Relaxed structures from a DFT study of F on O's site in amorphous In-Ga oxide (In:Ga = 1:1)

They can include metastable forms and reference structures, such as a clean host or a free molecule. Learned potentials proposed many of the starting structures, and made any amorphous part.

A periodic cell (FGa36In36O107, charge +1), relaxed in r2SCAN:
180
Lattice="13.2056 0 0 0 13.2056 0 0 0 13.2056" pbc="T T T"
O 12.216 3.291 0.013
Ga 1.811 6.48 0.16
In 10.517 4.633 0.492
In 1.018 3.283 0.623
O 6.362 8.44 0.559
Ga 12.478 8.838 0.641
O 4.411 3.257 0.807
O 7.15 3.32 0.77
Ga 5.835 4.556 0.833
O 9.113 6.392 0.863
O 2.977 7.641 0.982
In 6.563 12.764 1.016
O 9.665 2.548 1.118
Ga 2.418 9.343 1.257
O 1.577 5.16 1.44
O 11.851 11.018 1.394
O 1.724 11.809 1.444
O 4.55 0.137 1.527
In 11.367 1.477 1.598
Ga 7.481 9.471 1.648
O 0.67 9.401 1.737
O 2.153 1.845 1.829
O 9.298 9.229 1.811
O 7.754 11.282 1.786
Ga 3.997 1.88 2.004
In 4.901 7.902 2.045
O 5.434 5.835 2.059
Ga 9.964 7.501 2.081
O 11.733 8.032 2.114
O 3.867 9.944 2.133
O 12.93 2.687 2.434
In 9.798 11.237 2.374
O 10.786 5.176 2.467
Ga 0.187 11.482 2.455
In 8.125 2.537 2.551
O 10.19 0.087 2.652
O 7.005 0.823 2.734
In 3.676 11.879 2.731
O 12.918 0.039 2.928
O 6.514 8.902 3.1
Ga 0.923 1.423 3.15
O 7.227 4.271 3.367
In 2.296 5.795 3.39
Ga 12.925 8.622 3.469
In 12.068 4.141 3.726
O 3.739 7.312 3.678
O 4.505 1.897 3.797
Ga 5.684 5.22 3.806
O 9.296 7.2 3.78
In 9.048 5.141 3.932
O 0.802 7.263 3.922
O 9.658 3.085 3.984
O 0.183 10.463 4.029
O 3.926 4.568 4.066
Ga 5.923 0.729 4.222
O 2.241 12.319 4.171
O 5.002 12.294 4.432
In 11.246 0.043 4.466
O 10.37 11.168 4.514
O 0.827 4.631 4.561
Ga 7.051 8.374 4.741
O 1.645 1.755 4.778
O 6.427 6.63 4.823
O 11.709 8.718 4.935
O 12.011 2.34 5.039
O 11.469 5.56 5.2
Ga 4.124 3.183 5.312
Ga 10.102 7.837 5.332
O 7.545 11.792 5.323
Ga 2.723 0.409 5.459
O 8.598 9.022 5.508
Ga 1.536 11.026 5.453
Ga 10.207 2.433 5.606
In 3.973 8.021 5.563
O 9.665 0.677 5.739
In 0.135 6.418 5.731
Ga 11.975 10.498 5.667
Ga 5.812 11.153 5.688
O 6.772 1.308 5.752
O 5.726 9.29 5.753
O 12.525 12.385 5.799
O 5.786 3.866 5.862
O 8.773 5.313 5.943
O 2.787 9.724 5.852
Ga 9.061 10.767 5.883
In 0.703 3.165 6.08
O 3.85 1.532 6.347
O 2.239 6.844 6.352
Ga 8.04 0.148 6.484
In 6.856 5.667 6.689
O 2.933 3.86 6.772
O 0.325 10.302 6.758
O 2.14 12.403 6.759
O 4.802 6.567 7.037
O 10.402 7.345 7.039
Ga 6.636 2.731 7.144
In 10.527 5.179 7.095
O 10.65 10.371 7.084
O 10.215 3.096 7.265
Ga 3.215 5.625 7.384
O 5.442 11.669 7.436
O 12.99 4.698 7.491
O 13.178 7.623 7.478
In 1.681 8.862 7.523
O 0.462 1.818 7.606
O 8.588 11.78 7.554
In 13.052 13.065 7.679
O 7.393 7.257 8.004
O 7.826 1.318 8.072
Ga 3.454 2.281 8.085
O 7.321 4.219 8.127
In 3.52 11.945 8.288
O 11.027 0.047 8.443
O 5.243 2.641 8.427
In 11.413 8.602 8.373
O 3.587 8.822 8.447
In 5.511 7.966 8.605
Ga 10.255 11.593 8.604
In 9.784 1.781 8.856
In 6.998 11.273 8.913
O 10.101 5.734 9.038
In 0.443 6.181 8.998
O 3.511 0.636 9.134
In 13.086 3.172 9.139
O 2.524 5.796 9.072
Ga 8.752 7.028 9.198
O 0.91 12.366 9.329
O 2.244 2.914 9.373
O 9.643 8.579 9.53
O 11.561 10.527 9.63
O 1.187 9.482 9.668
In 6.101 1.431 9.846
O 11.032 3.269 9.839
O 6.288 9.555 9.756
O 5.381 6.375 9.922
O 12.404 7.515 9.939
In 6.507 4.659 10.023
Ga 0.11 10.908 10.106
O 8.929 11.455 10.087
O 3.721 11.174 10.196
O 6.351 12.675 10.256
In 1.81 0.997 10.399
In 3.072 9.237 10.445
O 13.068 1.555 10.481
O 0.48 4.709 10.473
Ga 2.389 4.449 10.565
Ga 10.106 4.856 10.632
O 7.276 2.882 10.698
O 8.23 5.966 10.743
O 9.67 1.075 10.925
O 4.366 4.189 10.987
In 9.833 9.732 11.23
Ga 4.489 6.323 11.529
In 4.568 12.542 11.519
Ga 8.923 12.698 11.507
In 11.466 2.107 11.647
O 4.398 8.26 11.642
O 4.962 1.375 11.694
Ga 12.11 7.23 11.668
O 2.687 5.954 11.852
In 6.098 9.544 11.882
O 9.68 3.702 12.007
O 11.039 5.825 11.953
O 8.109 8.907 12.005
O 0.019 11.314 12.006
O 2.548 13.103 12.025
O 2.179 2.952 12.091
Ga 4.035 2.841 12.215
O 11.382 8.838 12.382
In 8.203 2.361 12.475
O 10.02 11.503 12.466
O 5.974 5.73 12.577
In 7.77 6.932 12.607
F 2.404 10.118 12.655
O 7.829 0.314 12.755
O 5.614 11.342 12.843
Ga 1.567 11.891 12.846
O 0.28 7.432 12.929
Ga 11.71 11.924 12.954
O 11.935 0.506 13.071

A periodic cell (FGa36In36O107, charge +1), relaxed in HSE06:
180
Lattice="13.2056 0 0 0 13.2056 0 0 0 13.2056" pbc="T T T"
O 12.225 3.303 0.013
Ga 1.841 6.476 0.168
In 10.528 4.633 0.492
In 1.017 3.306 0.634
O 6.356 8.473 0.561
Ga 12.498 8.754 0.628
O 4.45 3.233 0.802
O 7.179 3.369 0.76
Ga 5.834 4.569 0.828
O 9.137 6.416 0.852
O 2.982 7.671 0.968
In 6.564 12.776 0.994
O 9.659 2.543 1.126
Ga 2.407 9.365 1.256
O 11.829 11.063 1.426
O 1.707 11.796 1.441
O 4.553 0.132 1.538
O 1.605 5.169 1.458
In 11.352 1.478 1.608
O 0.654 9.382 1.715
Ga 7.468 9.494 1.659
O 2.153 1.872 1.843
O 9.282 9.251 1.838
O 7.753 11.303 1.777
Ga 3.999 1.877 2.007
In 4.891 7.913 2.042
O 5.414 5.845 2.051
Ga 9.947 7.528 2.085
O 11.725 8.02 2.115
O 3.853 9.956 2.136
O 12.913 2.688 2.43
In 9.792 11.253 2.396
In 8.111 2.567 2.545
O 10.774 5.127 2.473
Ga 0.171 11.496 2.46
O 10.204 0.091 2.673
O 6.997 0.855 2.706
In 3.688 11.88 2.741
O 12.926 0.048 2.952
Ga 0.913 1.442 3.149
O 6.516 8.882 3.096
O 7.224 4.303 3.353
In 2.297 5.795 3.417
Ga 12.922 8.621 3.467
In 12.072 4.143 3.732
O 3.736 7.314 3.679
O 4.514 1.903 3.794
Ga 5.679 5.244 3.794
O 9.322 7.183 3.785
In 9.044 5.137 3.945
O 0.782 7.25 3.931
O 9.604 3.084 4.008
O 0.201 10.458 4.016
O 3.937 4.58 4.09
Ga 5.933 0.732 4.208
O 2.27 12.309 4.185
O 5.05 12.278 4.392
In 11.247 0.04 4.477
O 10.369 11.172 4.518
O 0.827 4.62 4.565
Ga 7.041 8.369 4.743
O 1.607 1.747 4.791
O 6.426 6.628 4.835
O 11.696 8.736 4.918
O 11.996 2.354 5.03
O 11.485 5.532 5.227
Ga 4.144 3.182 5.322
Ga 10.103 7.849 5.333
O 7.572 11.784 5.325
Ga 1.551 11.008 5.448
Ga 2.686 0.414 5.473
O 8.594 9.017 5.501
Ga 10.2 2.435 5.606
In 3.97 8.011 5.566
O 9.679 0.678 5.747
In 0.141 6.404 5.742
O 5.715 9.293 5.725
Ga 11.977 10.495 5.672
Ga 5.839 11.15 5.66
O 6.77 1.282 5.755
O 12.51 12.38 5.811
O 5.805 3.845 5.878
O 8.76 5.328 5.948
O 2.783 9.697 5.86
Ga 9.07 10.758 5.888
In 0.682 3.163 6.087
O 3.828 1.531 6.337
O 2.244 6.823 6.344
Ga 8.054 0.146 6.483
In 6.847 5.659 6.699
O 0.331 10.288 6.734
O 2.958 3.855 6.786
O 2.152 12.379 6.758
O 4.804 6.572 7.038
O 10.425 7.343 7.03
In 10.5 5.184 7.093
O 10.647 10.362 7.085
Ga 6.639 2.713 7.159
O 10.214 3.104 7.261
Ga 3.222 5.621 7.385
O 5.468 11.649 7.409
O 13.031 4.69 7.498
O 13.193 7.617 7.476
In 1.677 8.865 7.523
O 0.429 1.824 7.612
O 8.584 11.77 7.56
In 13.013 13.08 7.676
O 7.384 7.246 8.024
O 7.858 1.333 8.061
Ga 3.453 2.284 8.086
O 7.28 4.222 8.147
In 3.578 11.967 8.241
O 11.008 0.034 8.444
O 5.249 2.578 8.426
In 11.411 8.579 8.383
O 3.577 8.782 8.448
In 5.508 7.957 8.62
Ga 10.245 11.578 8.608
In 9.808 1.78 8.847
In 7 11.272 8.911
O 10.067 5.713 9.035
In 0.475 6.175 8.983
O 3.454 0.626 9.093
O 2.538 5.784 9.072
In 13.107 3.182 9.157
Ga 8.736 7.017 9.223
O 0.825 12.379 9.327
O 2.25 2.901 9.393
O 9.659 8.549 9.553
O 11.547 10.505 9.624
O 1.189 9.499 9.667
O 6.276 9.566 9.749
O 11.046 3.263 9.838
In 6.124 1.451 9.88
O 5.39 6.378 9.934
O 12.421 7.488 9.922
In 6.512 4.67 10.045
Ga 0.088 10.903 10.109
O 3.701 11.192 10.145
O 8.921 11.455 10.094
O 6.292 12.685 10.191
In 1.783 0.946 10.349
In 3.079 9.263 10.417
O 13.085 1.588 10.509
O 0.496 4.723 10.464
Ga 2.399 4.444 10.58
Ga 10.123 4.84 10.629
O 7.267 2.899 10.738
O 8.225 5.965 10.765
O 9.69 1.08 10.916
O 4.383 4.187 10.991
In 9.833 9.72 11.238
Ga 4.495 6.349 11.531
In 4.55 12.539 11.482
Ga 8.959 12.706 11.508
Ga 12.119 7.205 11.645
O 4.399 8.288 11.613
O 4.929 1.365 11.672
In 11.475 2.114 11.656
O 11.042 5.813 11.946
O 2.71 5.961 11.858
In 6.101 9.551 11.878
O 9.702 3.691 12.012
O 8.102 8.898 11.993
O 0.009 11.332 12.008
O 2.53 13.09 11.992
O 2.189 3.014 12.127
Ga 4.033 2.843 12.213
O 11.404 8.816 12.371
O 10.038 11.493 12.443
In 8.221 2.371 12.492
O 5.971 5.766 12.592
In 7.775 6.939 12.617
O 7.827 0.324 12.725
F 2.401 10.132 12.653
O 5.625 11.366 12.798
Ga 1.559 11.896 12.846
O 0.28 7.372 12.922
Ga 11.71 11.925 12.975
O 11.895 0.513 13.082

A periodic cell (FGa36In36O107, charge -1), relaxed in r2SCAN:
180
Lattice="13.2056 0 0 0 13.2056 0 0 0 13.2056" pbc="T T T"
Ga 1.837 6.452 0.189
In 10.475 4.559 0.389
In 0.945 3.094 0.553
O 6.432 8.429 0.581
Ga 12.512 8.81 0.667
O 7.162 3.239 0.758
O 4.477 3.302 0.882
Ga 5.956 4.566 0.892
O 9.068 6.301 0.889
O 9.673 2.6 1.11
In 6.677 12.699 1.08
O 2.902 7.598 1.187
Ga 2.407 9.399 1.162
O 1.601 5.068 1.391
O 11.897 10.988 1.388
O 1.82 11.735 1.389
O 4.632 0.157 1.542
In 11.341 1.432 1.525
Ga 7.606 9.36 1.708
O 0.691 9.412 1.769
O 7.871 11.189 1.815
O 2.226 1.912 1.901
O 9.397 9.068 1.93
O 5.413 5.925 1.961
In 4.899 7.987 2.014
Ga 4.057 1.895 2.052
Ga 10.127 7.238 2.113
O 3.866 9.918 2.121
O 11.099 5.387 2.167
O 11.799 8.059 2.173
O 12.882 2.689 2.363
In 9.903 11.141 2.397
Ga 0.268 11.479 2.398
In 8.099 2.576 2.533
O 10.228 0.049 2.658
In 3.695 11.88 2.695
O 7.086 0.793 2.784
O 12.95 0.033 2.867
Ga 0.906 1.449 3.093
O 6.549 8.845 3.14
O 6.918 4.231 3.295
In 2.291 5.788 3.298
Ga 13.01 8.675 3.472
In 11.956 4.256 3.621
O 4.56 1.873 3.835
Ga 5.453 5.46 3.755
O 9.391 7.025 3.812
O 4.032 7.102 3.796
O 9.571 3.335 3.946
O 0.965 7.364 3.937
O 0.198 10.527 4.03
O 3.87 4.511 4.061
O 2.274 12.338 4.148
Ga 5.952 0.674 4.241
In 8.517 5.21 4.154
O 5.048 12.226 4.397
In 11.268 0.078 4.472
O 0.765 4.696 4.476
O 10.397 11.176 4.561
O 1.574 1.77 4.736
O 6.671 6.514 4.83
Ga 7.059 8.364 4.81
O 11.927 2.444 4.917
O 11.78 8.721 4.953
O 11.477 5.67 5.186
Ga 4.191 3.177 5.338
Ga 10.206 7.78 5.295
Ga 2.668 0.454 5.432
O 8.673 8.984 5.446
Ga 1.55 11.062 5.446
O 7.542 11.741 5.364
Ga 10.137 2.554 5.547
O 9.614 0.788 5.621
In 3.94 8.057 5.613
In 0.166 6.483 5.686
Ga 11.985 10.552 5.68
O 6.704 1.22 5.819
O 5.737 9.274 5.806
Ga 5.783 11.165 5.771
In 0.611 3.211 5.947
O 2.801 9.758 5.862
Ga 9.06 10.73 5.915
O 12.492 12.455 5.88
O 5.815 3.799 6.016
O 8.718 5.028 6.148
O 3.78 1.566 6.332
O 2.228 6.889 6.383
Ga 8.073 0.149 6.473
O 0.341 10.302 6.72
O 2.113 12.445 6.719
O 2.928 3.913 6.768
In 6.792 5.566 6.854
O 4.812 6.568 6.996
O 10.358 7.323 7.043
In 10.592 5.181 7.105
O 10.653 10.378 7.108
Ga 6.621 2.643 7.314
O 10.415 3.064 7.26
O 12.967 4.748 7.449
Ga 3.219 5.658 7.396
O 13.146 7.675 7.448
O 0.576 1.885 7.488
O 5.33 11.694 7.496
In 1.677 8.905 7.566
O 8.582 11.796 7.58
In 13.122 13.143 7.792
O 7.393 7.282 7.93
O 7.921 1.334 8.028
Ga 3.31 2.336 8.035
O 7.271 4.144 8.335
In 11.383 8.634 8.342
O 5.128 2.563 8.443
In 3.303 11.987 8.415
O 11.047 0.049 8.475
O 3.591 8.765 8.475
In 5.551 8.012 8.636
Ga 10.234 11.609 8.635
In 9.828 1.787 8.831
O 10.021 5.665 9.048
In 0.405 6.26 8.955
In 6.889 11.453 9.005
O 3.309 0.724 9.149
In 13.186 3.217 9.051
O 2.487 5.91 9.055
Ga 8.727 7.04 9.172
O 1.032 12.102 9.184
O 2.244 3.082 9.403
O 9.602 8.614 9.463
O 1.149 9.312 9.708
O 11.558 10.533 9.672
O 5.332 6.348 9.846
O 6.388 9.602 9.756
O 11.137 3.209 9.904
O 12.27 7.479 9.914
In 5.535 1.401 10.054
O 13.187 1.396 10.111
O 8.883 11.552 10.109
In 6.557 4.668 10.232
Ga 0.166 10.829 10.162
O 3.685 11.071 10.214
O 0.431 4.793 10.42
O 6.017 12.688 10.418
In 3.055 9.129 10.509
Ga 2.367 4.65 10.567
Ga 10.292 4.779 10.599
O 8.061 6.189 10.695
In 1.988 1.368 10.768
O 9.686 1.139 10.933
O 6.79 2.747 10.992
O 4.346 4.309 11.024
In 9.876 9.706 11.184
In 11.743 1.803 11.506
Ga 4.559 6.365 11.52
Ga 9.066 12.708 11.587
O 4.136 1.36 11.679
Ga 12.161 7.215 11.673
O 4.543 8.276 11.66
O 2.7 6.184 11.798
In 4.231 12.304 11.837
O 9.299 3.995 11.914
O 11.127 5.772 11.931
In 6.211 9.581 11.886
O 0.164 11.391 11.992
O 2.159 3.35 12.09
O 8.201 8.945 12.086
Ga 3.992 3.075 12.329
In 8.249 2.326 12.414
O 11.441 8.825 12.382
O 10.089 11.394 12.432
O 6.043 5.674 12.552
In 7.811 6.951 12.625
F 2.291 9.71 12.551
O 1.117 0.933 12.668
O 7.919 0.283 12.808
Ga 1.742 12.411 12.81
O 5.698 11.308 12.942
Ga 11.811 11.792 12.898
O 11.528 0.365 13
O 0.29 7.387 12.965
O 12.128 3.128 13.07

A periodic cell (FGa36In36O107, charge -1), relaxed in HSE06:
180
Lattice="13.2056 0 0 0 13.2056 0 0 0 13.2056" pbc="T T T"
Ga 1.855 6.452 0.208
In 10.502 4.558 0.382
In 0.955 3.085 0.553
O 6.429 8.447 0.583
Ga 12.526 8.749 0.655
O 7.196 3.305 0.75
O 4.506 3.277 0.874
Ga 5.943 4.585 0.894
O 9.091 6.314 0.867
O 9.681 2.602 1.131
In 6.688 12.706 1.068
O 2.912 7.639 1.154
Ga 2.397 9.434 1.153
O 1.624 5.073 1.414
O 11.888 11.013 1.393
O 1.814 11.7 1.387
In 11.33 1.424 1.53
O 4.642 0.149 1.564
Ga 7.593 9.372 1.719
O 0.677 9.384 1.756
O 7.878 11.199 1.804
O 2.228 1.931 1.925
O 5.381 5.935 1.963
In 4.881 7.996 2.012
O 9.378 9.069 1.955
Ga 4.058 1.889 2.058
Ga 10.117 7.235 2.119
O 3.863 9.931 2.112
O 11.102 5.37 2.161
O 11.786 8.051 2.167
O 12.872 2.675 2.351
In 9.904 11.131 2.401
Ga 0.258 11.473 2.398
In 8.088 2.614 2.525
O 10.248 0.028 2.656
In 3.707 11.876 2.705
O 7.081 0.828 2.755
O 12.962 0.023 2.88
Ga 0.896 1.451 3.095
O 6.535 8.839 3.134
O 6.914 4.268 3.284
In 2.282 5.764 3.333
Ga 13.004 8.659 3.469
In 11.966 4.261 3.609
O 4.57 1.887 3.836
Ga 5.444 5.477 3.754
O 9.415 6.997 3.824
O 4.003 7.114 3.793
O 0.922 7.319 3.943
O 9.515 3.344 3.97
O 0.215 10.51 4.018
O 3.876 4.527 4.096
Ga 5.959 0.683 4.225
In 8.492 5.216 4.187
O 2.3 12.326 4.159
O 5.076 12.226 4.376
In 11.262 0.054 4.466
O 0.765 4.658 4.491
O 10.386 11.166 4.558
O 1.527 1.747 4.755
O 6.646 6.529 4.839
Ga 7.03 8.374 4.809
O 11.9 2.434 4.88
O 11.758 8.735 4.931
O 11.5 5.605 5.208
Ga 10.185 7.81 5.296
Ga 2.646 0.455 5.439
Ga 4.211 3.184 5.36
O 8.65 8.982 5.445
Ga 1.553 11.043 5.438
O 7.548 11.734 5.372
Ga 10.127 2.54 5.528
O 9.624 0.773 5.61
In 3.93 8.046 5.617
In 0.168 6.446 5.705
Ga 11.978 10.538 5.683
O 6.711 1.207 5.808
O 5.712 9.289 5.784
Ga 5.786 11.177 5.766
In 0.523 3.173 5.943
O 2.778 9.724 5.865
Ga 9.056 10.726 5.917
O 12.474 12.438 5.873
O 5.846 3.792 6.02
O 8.691 5.092 6.171
O 3.757 1.569 6.327
O 2.231 6.864 6.379
Ga 8.081 0.15 6.465
O 0.337 10.293 6.705
O 2.116 12.428 6.713
O 3 3.916 6.809
In 6.772 5.584 6.874
O 4.813 6.586 7.01
O 10.391 7.325 7.025
In 10.565 5.185 7.1
O 10.638 10.366 7.107
O 10.387 3.077 7.229
Ga 6.642 2.647 7.318
Ga 3.229 5.663 7.409
O 13.159 7.664 7.444
O 0.495 1.879 7.494
O 12.99 4.733 7.456
O 5.328 11.695 7.488
In 1.668 8.907 7.568
O 8.57 11.798 7.585
In 13.098 13.126 7.771
O 7.961 1.362 7.997
Ga 3.336 2.349 8.045
O 7.378 7.28 7.978
O 7.228 4.165 8.35
O 5.157 2.497 8.438
In 11.383 8.613 8.353
In 3.31 12.031 8.4
O 11.041 0.033 8.463
O 3.578 8.742 8.478
Ga 10.222 11.597 8.636
In 5.538 8.016 8.663
In 9.859 1.781 8.807
In 0.424 6.245 8.94
O 10.008 5.661 9.042
In 6.877 11.453 8.999
In 13.204 3.217 9.068
O 2.493 5.912 9.065
O 3.276 0.74 9.151
Ga 8.712 7.025 9.211
O 0.993 12.121 9.166
O 2.251 3.085 9.409
O 9.627 8.575 9.499
O 1.157 9.347 9.695
O 11.551 10.519 9.658
O 6.373 9.618 9.759
O 11.14 3.209 9.871
O 5.34 6.362 9.873
O 12.31 7.472 9.902
In 5.561 1.418 10.085
O 8.879 11.543 10.107
O 13.19 1.438 10.166
In 6.54 4.675 10.243
Ga 0.153 10.846 10.153
O 3.686 11.098 10.174
O 0.446 4.798 10.413
O 6.014 12.701 10.388
In 3.056 9.173 10.487
Ga 2.378 4.651 10.573
Ga 10.298 4.769 10.586
O 8.072 6.15 10.732
In 1.988 1.378 10.776
O 9.699 1.134 10.911
O 6.812 2.764 11.002
O 4.363 4.296 11.022
In 9.88 9.7 11.196
In 11.715 1.836 11.512
Ga 4.558 6.398 11.534
O 4.533 8.309 11.633
Ga 9.076 12.714 11.568
O 4.154 1.361 11.674
Ga 12.168 7.197 11.654
O 2.723 6.159 11.826
In 4.232 12.302 11.817
O 9.379 3.93 11.917
O 11.125 5.767 11.912
In 6.212 9.588 11.887
O 0.162 11.414 11.981
O 2.171 3.356 12.103
O 8.191 8.935 12.063
Ga 3.998 3.072 12.327
In 8.25 2.334 12.427
O 11.457 8.806 12.372
O 10.114 11.406 12.399
F 2.274 9.718 12.538
O 6.027 5.71 12.572
In 7.808 6.959 12.637
O 1.178 0.931 12.684
O 7.929 0.294 12.794
Ga 1.759 12.4 12.811
O 5.723 11.332 12.907
Ga 11.821 11.81 12.904
O 11.551 0.387 13.002
O 0.288 7.342 12.959
O 12.152 3.143 13.065
